Relaxed crystal structures

Cd15TaO8Te8 (P1), relaxed in r2SCAN:
{"group": "P1", "cell": {"a": 8.133, "b": 13.394, "c": 7.943, "alpha": 108.74, "beta": 88.57, "gamma": 107.78}, "sites": [["Ta", "1a", 0.968, 0.9178, 0.7706], ["Cd", "1a", 0.0929, 0.6065, 0.7454], ["Cd", "1a", 0.8671, 0.824, 0.0475], ["Cd", "1a", 0.4751, 0.6325, 0.8636], ["Cd", "1a", 0.7338, 0.3838, 0.9589], ["Cd", "1a", 0.8488, 0.1559, 0.0409], ["Cd", "1a", 0.6362, 0.3752, 0.3914], ["Cd", "1a", 0.3088, 0.1515, 0.0862], ["Cd", "1a", 0.4916, 0.862, 0.2574], ["Cd", "1a", 0.6308, 0.6211, 0.2639], ["Cd", "1a", 0.4225, 0.9097, 0.6831], ["Cd", "1a", 0.0239, 0.5949, 0.3592], ["Cd", "1a", 0.2505, 0.3697, 0.4956], ["Cd", "1a", 0.321, 0.0982, 0.4713], ["Cd", "1a", 0.1404, 0.3683, 0.8939], ["Cd", "1a", 0.7577, 0.1276, 0.5992], ["O", "1a", 0.0352, 0.0541, -0.054], ["O", "1a", 0.612, 0.7348, 0.1253], ["O", "1a", 0.7544, 0.4909, 0.2405], ["O", "1a", 0.3785, 0.2448, 0.3679], ["O", "1a", 0.4958, 0.004, 0.5], ["O", "1a", 0.1412, 0.8617, 0.7163], ["O", "1a", 0.2392, 0.4912, 0.7543], ["O", "1a", 0.8707, 0.2574, 0.8683], ["Te", "1a", -0.0475, -0.0232, 0.4572], ["Te", "1a", 0.1337, 0.7314, 0.1338], ["Te", "1a", 0.7312, 0.5194, 0.7498], ["Te", "1a", 0.8892, 0.2703, 0.4024], ["Te", "1a", 0.5163, 0.0102, 0.047], ["Te", "1a", 0.6222, 0.7627, 0.6253], ["Te", "1a", 0.2795, 0.4868, 0.2507], ["Te", "1a", 0.3881, 0.25, 0.8263]]}

Cd15ReO8Te8 (C2), relaxed in r2SCAN:
{"group": "C2", "cell": {"a": 11.527, "b": 11.541, "c": 12.748, "beta": 115.97}, "sites": [["Cd", "2a", 0, 0, 0], ["Cd", "2a", 0, 0.4819, 0], ["Cd", "2b", 0, 0.235, 0.5], ["Cd", "4c", 0.0766, 0.7952, 0.246], ["Cd", "4c", 0.0794, 0.0397, 0.7498], ["Cd", "4c", 0.0808, 0.299, 0.2553], ["Cd", "4c", 0.0838, 0.5462, 0.7554], ["Cd", "4c", 0.2464, 0.0877, 0.4864], ["Cd", "4c", 0.2468, 0.8357, 0.0072], ["Re", "2b", 0, 0.7454, 0.5], ["O", "4c", 0.0583, 0.6786, 0.3963], ["O", "4c", 0.06, 0.1653, 0.3704], ["O", "4c", 0.0647, 0.9164, 0.8772], ["O", "4c", 0.0656, 0.4145, 0.8734], ["Te", "4c", 0.1744, 0.9089, 0.6083], ["Te", "4c", 0.1822, 0.6555, 0.129], ["Te", "4c", 0.1841, 0.4101, 0.6269], ["Te", "4c", 0.187, 0.1721, 0.1245]]}

Cd15RhO8Te8 (C2), relaxed in r2SCAN:
{"group": "C2", "cell": {"a": 11.5, "b": 11.526, "c": 12.706, "beta": 116.59}, "sites": [["Cd", "2a", 0, 0, 0], ["Cd", "2a", 0, 0.4948, 0], ["Cd", "2b", 0, 0.2447, 0.5], ["Cd", "4c", 0.0742, 0.7969, 0.2507], ["Cd", "4c", 0.0769, 0.045, 0.7485], ["Cd", "4c", 0.0792, 0.5471, 0.7488], ["Cd", "4c", 0.0843, 0.2989, 0.2541], ["Cd", "4c", 0.2464, 0.5946, 0.5017], ["Cd", "4c", 0.2494, 0.3413, 0.9947], ["Rh", "2b", 0, 0.7503, 0.5], ["O", "4c", 0.0591, 0.6732, 0.3788], ["O", "4c", 0.0611, 0.4199, 0.872], ["O", "4c", 0.0643, 0.1703, 0.3745], ["O", "4c", 0.0648, 0.9203, 0.8767], ["Te", "4c", 0.175, 0.9155, 0.6142], ["Te", "4c", 0.1859, 0.6666, 0.129], ["Te", "4c", 0.1879, 0.172, 0.1239], ["Te", "4c", 0.1878, 0.4177, 0.6247]]}

Cd15TcO8Te8 (C2), relaxed in r2SCAN:
{"group": "C2", "cell": {"a": 11.629, "b": 11.149, "c": 12.898, "beta": 116.32}, "sites": [["Cd", "2a", 0, 0, 0], ["Cd", "2a", 0, 0.4895, 0], ["Cd", "2b", 0, 0.2444, 0.5], ["Cd", "4c", 0.0809, 0.5549, 0.7564], ["Cd", "4c", 0.0825, 0.8066, 0.2525], ["Cd", "4c", 0.0833, 0.2989, 0.2546], ["Cd", "4c", 0.0838, 0.0398, 0.744], ["Cd", "4c", 0.2464, 0.0952, 0.5001], ["Cd", "4c", 0.2478, 0.8448, 0.0069], ["Tc", "2b", 0, 0.711, 0.5], ["O", "4c", 0.0596, 0.1687, 0.3735], ["O", "4c", 0.0614, 0.6794, 0.3778], ["O", "4c", 0.0622, 0.4202, 0.8724], ["O", "4c", 0.0645, 0.9228, 0.8759], ["Te", "4c", 0.1712, 0.8999, 0.6073], ["Te", "4c", 0.1797, 0.4269, 0.6228], ["Te", "4c", 0.1844, 0.6654, 0.131], ["Te", "4c", 0.1857, 0.1757, 0.12]]}

Cd15PdO8Te8 (C2), relaxed in r2SCAN:
{"group": "C2", "cell": {"a": 11.638, "b": 11.295, "c": 12.786, "beta": 116.68}, "sites": [["Cd", "2a", 0, 0, 0], ["Cd", "2a", 0, 0.4854, 0], ["Cd", "2b", 0, 0.741, 0.5], ["Cd", "4c", 0.1669, 0.6874, 0.2476], ["Cd", "4c", 0.1686, 0.9486, 0.7454], ["Cd", "4c", 0.1697, 0.1924, 0.2566], ["Cd", "4c", 0.1737, 0.4372, 0.7507], ["Cd", "4c", 0.2428, 0.6451, 0.9922], ["Cd", "4c", 0.2464, 0.8951, 0.4958], ["Pd", "2b", 0, 0.2676, 0.5], ["O", "4c", 0.1855, 0.5664, 0.1211], ["O", "4c", 0.1866, 0.8186, 0.6238], ["O", "4c", 0.1889, 0.0692, 0.1305], ["O", "4c", 0.195, 0.3119, 0.6282], ["Te", "4c", 0.057, 0.0828, 0.3915], ["Te", "4c", 0.059, 0.8255, 0.8711], ["Te", "4c", 0.0601, 0.5629, 0.3756], ["Te", "4c", 0.0657, 0.3127, 0.8772]]}

Cd15IrO8Te8 (P1), relaxed in r2SCAN:
{"group": "P1", "cell": {"a": 7.825, "b": 12.899, "c": 8.106, "alpha": 107.49, "beta": 94.36, "gamma": 106.89}, "sites": [["Ir", "1a", 1.0458, 0.8822, 0.7837], ["Cd", "1a", 0.1151, 0.6361, 0.78], ["Cd", "1a", 0.9051, 0.8792, 0.1349], ["Cd", "1a", 0.5372, 0.6262, 0.8564], ["Cd", "1a", 0.7278, 0.375, 0.9908], ["Cd", "1a", 0.7939, 0.1059, -0.0219], ["Cd", "1a", 0.6274, 0.3686, 0.378], ["Cd", "1a", 0.2265, 0.1486, 0.1096], ["Cd", "1a", 0.4957, 0.8805, 0.2247], ["Cd", "1a", 0.6231, 0.6406, 0.2845], ["Cd", "1a", 0.4115, 0.8677, 0.6118], ["Cd", "1a", 0.0132, 0.6187, 0.3706], ["Cd", "1a", 0.2311, 0.3723, 0.5126], ["Cd", "1a", 0.3482, 0.1157, 0.5086], ["Cd", "1a", 0.1308, 0.3901, 0.9115], ["Cd", "1a", 0.7929, 0.1246, 0.6003], ["O", "1a", -0.0274, 0.0012, -0.0146], ["O", "1a", 0.6332, 0.7531, 0.1251], ["O", "1a", 0.7415, 0.4973, 0.2521], ["O", "1a", 0.3625, 0.2464, 0.3803], ["O", "1a", 0.5118, 0.0005, 0.4913], ["O", "1a", 0.1407, 0.7532, 0.6264], ["O", "1a", 0.2551, 0.5065, 0.7647], ["O", "1a", 0.865, 0.2495, 0.8724], ["Te", "1a", 0.0012, -0.0245, 0.5252], ["Te", "1a", 0.125, 0.7428, 0.1414], ["Te", "1a", 0.7578, 0.4888, 0.7404], ["Te", "1a", 0.864, 0.2329, 0.3467], ["Te", "1a", 0.4125, -0.0153, -0.0238], ["Te", "1a", 0.6974, 0.7677, 0.6553], ["Te", "1a", 0.2665, 0.5028, 0.2798], ["Te", "1a", 0.3596, 0.2547, 0.8661]]}

AgCd15O8Te8 (C2), relaxed in r2SCAN:
{"group": "C2", "cell": {"a": 11.57, "b": 11.598, "c": 12.619, "beta": 116.4}, "sites": [["Ag", "2a", 0, 0, 0], ["Cd", "2a", 0, 0.4905, 0], ["Cd", "2b", 0, 0.2351, 0.5], ["Cd", "2b", 0, 0.7439, 0.5], ["Cd", "4c", 0.1675, 0.9378, 0.7588], ["Cd", "4c", 0.1681, 0.1961, 0.249], ["Cd", "4c", 0.1711, 0.4452, 0.7456], ["Cd", "4c", 0.1837, 0.6903, 0.2519], ["Cd", "4c", 0.2483, 0.3973, 0.4955], ["Cd", "4c", 0.2492, 0.6444, 0.9959], ["O", "4c", 0.1841, 0.3174, 0.6203], ["O", "4c", 0.1864, 0.8194, 0.6295], ["O", "4c", 0.1903, 0.5632, 0.1237], ["O", "4c", 0.1979, 0.0722, 0.1343], ["Te", "4c", 0.0484, 0.8137, 0.8845], ["Te", "4c", 0.0619, 0.0634, 0.3729], ["Te", "4c", 0.0642, 0.5726, 0.3742], ["Te", "4c", 0.0673, 0.3179, 0.8762]]}

Cd15AuO8Te8 (P1), relaxed in r2SCAN:
{"group": "P1", "cell": {"a": 8.178, "b": 12.788, "c": 8.17, "alpha": 107.18, "beta": 90.96, "gamma": 109.17}, "sites": [["Au", "1a", 0.8864, 0.9137, 0.7918], ["Cd", "1a", 0.1043, 0.6266, 0.7694], ["Cd", "1a", 0.8957, 0.8735, 0.1373], ["Cd", "1a", 0.5146, 0.6372, 0.8486], ["Cd", "1a", 0.727, 0.3741, 0.974], ["Cd", "1a", 0.8596, 0.1465, 0.0537], ["Cd", "1a", 0.6389, 0.3776, 0.3968], ["Cd", "1a", 0.2871, 0.1285, 0.1096], ["Cd", "1a", 0.4913, 0.875, 0.2445], ["Cd", "1a", 0.6217, 0.6182, 0.2365], ["Cd", "1a", 0.3637, 0.8708, 0.6393], ["Cd", "1a", 0.0209, 0.6151, 0.3507], ["Cd", "1a", 0.2443, 0.3766, 0.4932], ["Cd", "1a", 0.35, 0.1181, 0.5151], ["Cd", "1a", 0.141, 0.3777, 0.8897], ["Cd", "1a", 0.7556, 0.1208, 0.6287], ["O", "1a", 0.0078, 0.0264, 0.0427], ["O", "1a", 0.6247, 0.7516, 0.115], ["O", "1a", 0.7512, 0.4926, 0.2406], ["O", "1a", 0.374, 0.2474, 0.3793], ["O", "1a", 0.4927, -0.0021, 0.5031], ["O", "1a", 0.1282, 0.7298, 0.604], ["O", "1a", 0.2517, 0.5038, 0.7501], ["O", "1a", 0.8741, 0.2545, 0.8834], ["Te", "1a", -0.0219, -0.0108, 0.5086], ["Te", "1a", 0.1276, 0.7502, 0.126], ["Te", "1a", 0.7409, 0.5083, 0.7521], ["Te", "1a", 0.8768, 0.2585, 0.4074], ["Te", "1a", 0.5048, -0.0034, -0.0037], ["Te", "1a", 0.6205, 0.7511, 0.5896], ["Te", "1a", 0.2629, 0.4951, 0.2463], ["Te", "1a", 0.3668, 0.2467, 0.8645]]}
